Relaxed structures from a DFT study of the Σ11 (113)[1-10] symmetric tilt grain boundary in fcc Au

They can include metastable forms and reference structures, such as a clean host or a free molecule. Learned potentials proposed many of the starting structures, and made any amorphous part.

One form of the boundary (Au22), relaxed in r2SCAN:
{"group": "Cmcm", "cell": {"a": 2.916, "b": 9.673, "c": 27.644}, "sites": [["Au", "4c", 0, 0.4968, 0.75], ["Au", "8f", 0, 0.0463, 0.159], ["Au", "8f", 0, 0.1361, 0.5218], ["Au", "8f", 0, 0.2255, 0.7004], ["Au", "8f", 0, 0.3194, 0.1113], ["Au", "8f", 0, 0.4094, 0.5682]]}

One form of the boundary (Au48), relaxed in r2SCAN:
{"group": "Pnma", "cell": {"a": 9.673, "b": 2.916, "c": 30.147}, "sites": [["Au", "4c", 0.0233, 0.75, 0.4582], ["Au", "4c", 0.0234, 0.25, 0.041], ["Au", "4c", 0.0675, 0.75, 0.1231], ["Au", "4c", 0.0725, 0.25, 0.3741], ["Au", "4c", 0.1117, 0.25, 0.2044], ["Au", "4c", 0.1243, 0.75, 0.2884], ["Au", "4c", 0.1269, 0.75, 0.7441], ["Au", "4c", 0.1549, 0.25, 0.6631], ["Au", "4c", 0.1594, 0.75, 0.8357], ["Au", "4c", 0.2026, 0.75, 0.5822], ["Au", "4c", 0.2052, 0.25, 0.9183], ["Au", "4c", 0.2489, 0.25, 0.5002]]}

The boundary's supercell (Au110), relaxed in r2SCAN:
110
Lattice="7.2911 4.8364 0 -7.2911 4.8364 0 0 0 27.6438" pbc="T T T"
Au -5.107 3.728 0.056
Au -2.191 3.728 0.057
Au 0.726 3.728 0.057
Au 3.642 3.729 0.057
Au -0.732 8.565 0.056
Au -0.733 1.521 1.341
Au 2.184 1.521 1.34
Au -2.191 6.358 1.341
Au 0.726 6.358 1.34
Au 3.642 6.358 1.341
Au -3.649 4.13 2.529
Au -0.732 4.131 2.53
Au 2.184 4.13 2.529
Au 5.1 4.131 2.529
Au 0.726 8.967 2.529
Au -2.19 1.916 3.853
Au 0.726 1.916 3.853
Au -3.648 6.752 3.853
Au -0.732 6.752 3.853
Au 2.185 6.752 3.853
Au -5.108 4.541 4.993
Au -2.192 4.542 4.993
Au 0.725 4.542 4.993
Au 3.642 4.541 4.993
Au 6.559 4.541 4.993
Au -0.728 2.334 6.365
Au 2.189 2.333 6.365
Au -2.186 7.17 6.365
Au 0.73 7.171 6.365
Au 3.647 7.169 6.365
Au -5.097 4.541 7.737
Au -2.18 4.541 7.737
Au 0.736 4.541 7.737
Au 3.652 4.541 7.737
Au 6.568 4.542 7.737
Au -2.184 1.916 8.877
Au 0.733 1.915 8.876
Au -3.641 6.752 8.877
Au -0.724 6.752 8.877
Au 2.192 6.752 8.877
Au -3.641 4.13 10.201
Au -0.724 4.13 10.2
Au 2.192 4.13 10.2
Au 5.108 4.131 10.201
Au 0.734 8.967 10.201
Au -0.725 1.521 11.389
Au 2.191 1.521 11.389
Au -2.183 6.358 11.389
Au 0.733 6.357 11.389
Au 3.649 6.357 11.389
Au -5.1 3.728 12.673
Au -2.183 3.728 12.673
Au 0.733 3.728 12.673
Au 3.649 3.727 12.673
Au -0.725 8.564 12.673
Au 0.732 1.108 13.878
Au -3.642 5.944 13.879
Au -0.726 5.945 13.879
Au 2.191 5.944 13.879
Au 5.107 5.944 13.878
Au -3.642 3.315 15.163
Au -0.726 3.315 15.162
Au 2.191 3.315 15.162
Au -2.184 8.151 15.162
Au 0.733 8.151 15.163
Au -0.726 0.706 16.351
Au -5.1 5.542 16.351
Au -2.184 5.543 16.351
Au 0.732 5.542 16.352
Au 3.649 5.542 16.351
Au -2.185 2.921 17.675
Au 0.732 2.92 17.674
Au 3.648 2.921 17.675
Au -0.726 7.757 17.675
Au 2.19 7.757 17.675
Au -6.559 5.131 18.815
Au -3.642 5.132 18.815
Au -0.725 5.131 18.815
Au 2.192 5.131 18.815
Au 5.108 5.132 18.815
Au -3.647 2.503 20.187
Au -0.73 2.502 20.187
Au 2.186 2.503 20.187
Au -2.189 7.339 20.186
Au 0.728 7.339 20.187
Au -6.568 5.131 21.559
Au -3.652 5.132 21.558
Au -0.736 5.132 21.559
Au 2.18 5.132 21.559
Au 5.097 5.132 21.559
Au -2.192 2.921 22.699
Au 0.724 2.92 22.699
Au 3.641 2.921 22.699
Au -0.733 7.757 22.698
Au 2.184 7.757 22.699
Au -0.734 0.706 24.023
Au -5.108 5.542 24.023
Au -2.192 5.543 24.022
Au 0.724 5.542 24.022
Au 3.641 5.542 24.023
Au -3.649 3.315 25.211
Au -0.733 3.315 25.211
Au 2.183 3.315 25.211
Au -2.191 8.152 25.211
Au 0.725 8.151 25.211
Au 0.725 1.109 26.495
Au -3.649 5.945 26.495
Au -0.733 5.945 26.495
Au 2.183 5.945 26.495
Au 5.1 5.945 26.495

The boundary's supercell (Au108), relaxed in r2SCAN:
108
Lattice="7.2911 4.8364 0 -7.2911 4.8364 0 0 0 27.6438" pbc="T T T"
Au 0.729 3.749 0.044
Au 3.649 3.749 0.048
Au -2.191 3.75 0.045
Au -5.108 3.751 0.051
Au -0.726 8.591 0.056
Au -0.727 1.531 1.337
Au 2.177 1.524 1.337
Au -2.181 6.372 1.357
Au 0.728 6.371 1.352
Au 3.65 6.363 1.351
Au -3.648 4.132 2.534
Au -0.73 4.137 2.531
Au 2.191 4.126 2.53
Au 5.119 4.13 2.557
Au 0.711 8.967 2.562
Au -2.17 1.887 3.868
Au 0.711 1.889 3.868
Au -3.655 6.744 3.86
Au 2.195 6.743 3.866
Au -0.728 6.781 3.898
Au -5.128 4.524 5.006
Au -2.192 4.538 4.99
Au 0.736 4.537 4.992
Au 3.668 4.524 5.007
Au 6.56 4.544 5.202
Au -0.729 2.311 6.379
Au 2.172 2.317 6.372
Au -2.185 7.179 6.401
Au 0.72 7.185 6.405
Au 3.66 7.155 6.372
Au -5.132 4.508 7.738
Au -2.171 4.513 7.75
Au 3.669 4.507 7.74
Au 0.71 4.514 7.75
Au -2.151 1.834 8.832
Au 0.693 1.835 8.835
Au -0.734 6.794 8.835
Au -3.657 6.718 8.861
Au 2.196 6.721 8.859
Au 5.135 4.105 10.12
Au 0.692 8.94 10.113
Au -3.66 4.109 10.201
Au -0.729 4.084 10.2
Au 2.202 4.109 10.202
Au -0.729 1.466 11.359
Au 2.17 1.49 11.372
Au -2.186 6.335 11.358
Au 0.727 6.336 11.356
Au 3.661 6.324 11.367
Au -0.728 8.531 12.634
Au -5.109 3.694 12.659
Au -2.187 3.698 12.669
Au 0.726 3.697 12.67
Au 3.647 3.693 12.671
Au 0.726 1.081 13.878
Au -3.649 5.924 13.87
Au -0.729 5.924 13.866
Au 2.191 5.922 13.867
Au 5.108 5.922 13.873
Au -3.65 3.31 15.173
Au -0.728 3.301 15.174
Au 2.181 3.301 15.179
Au -2.177 8.148 15.159
Au 0.727 8.142 15.159
Au -0.711 0.706 16.384
Au -5.119 5.542 16.379
Au -2.191 5.547 16.352
Au 0.73 5.536 16.353
Au 3.648 5.541 16.356
Au -2.195 2.93 17.688
Au 0.728 2.892 17.719
Au 3.655 2.929 17.682
Au -0.711 7.783 17.69
Au 2.17 7.786 17.69
Au -3.668 5.148 18.829
Au -0.736 5.136 18.813
Au 2.192 5.135 18.812
Au 5.128 5.149 18.828
Au -6.56 5.129 19.024
Au -3.66 2.518 20.194
Au -0.72 2.488 20.227
Au 2.185 2.494 20.223
Au -2.172 7.356 20.194
Au 0.729 7.362 20.201
Au -3.669 5.165 21.562
Au -0.71 5.159 21.572
Au 2.171 5.16 21.572
Au 5.132 5.165 21.559
Au 0.734 2.878 22.656
Au -2.196 2.952 22.681
Au 3.657 2.954 22.683
Au -0.693 7.838 22.657
Au 2.151 7.839 22.654
Au -0.692 0.733 23.935
Au -5.135 5.567 23.942
Au -2.202 5.564 24.023
Au 0.729 5.589 24.022
Au 3.66 5.563 24.023
Au -3.661 3.348 25.189
Au -0.727 3.337 25.178
Au 2.186 3.337 25.18
Au -2.17 8.183 25.194
Au 0.729 8.207 25.181
Au 0.728 1.142 26.456
Au -3.647 5.98 26.493
Au -0.726 5.975 26.492
Au 2.187 5.975 26.491
Au 5.109 5.979 26.481

The cleaved cell (Au22), relaxed in r2SCAN:
22
Lattice="2.9164 0 0 1.4582 4.8364 0 0 0 40.6438" pbc="T T F"
Au 2.204 2.551 7.395
Au 3.662 4.742 8.315
Au 0.745 1.939 9.75
Au 2.202 4.144 10.929
Au 2.201 1.512 12.191
Au 3.658 3.714 13.444
Au 0.74 1.073 14.654
Au 2.197 3.264 15.931
Au 2.195 0.643 17.121
Au 3.651 2.84 18.434
Au 0.736 0.207 19.571
Au 2.183 2.415 20.95
Au 0.715 0.21 22.314
Au 3.632 2.843 23.45
Au 2.172 0.643 24.767
Au 2.17 3.268 25.965
Au 0.711 1.083 27.225
Au 3.626 3.715 28.444
Au 2.166 1.51 29.727
Au 2.165 4.136 30.893
Au 0.707 2.109 32.332
Au 3.623 4.755 33.249

The cleaved cell (Au22), relaxed in r2SCAN:
22
Lattice="2.9164 0 0 1.4582 4.8364 0 0 0 40.6438" pbc="T T F"
Au 2.184 4.378 7.394
Au 2.184 1.735 8.301
Au 3.643 3.755 9.753
Au 0.726 1.12 10.909
Au 2.184 3.303 12.207
Au 2.184 0.68 13.401
Au 3.643 2.873 14.705
Au 0.726 0.239 15.854
Au 2.184 2.454 17.224
Au 0.726 0.244 18.59
Au 3.643 2.873 19.728
Au 2.184 0.679 21.05
Au 2.184 3.305 22.235
Au 0.726 1.114 23.507
Au 3.643 3.751 24.716
Au 2.184 1.562 25.992
Au 2.184 4.19 27.188
Au 0.726 1.996 28.475
Au 3.643 4.659 29.689
Au 2.184 2.443 30.915
Au 3.643 4.298 32.575
Au 0.726 1.665 33.25
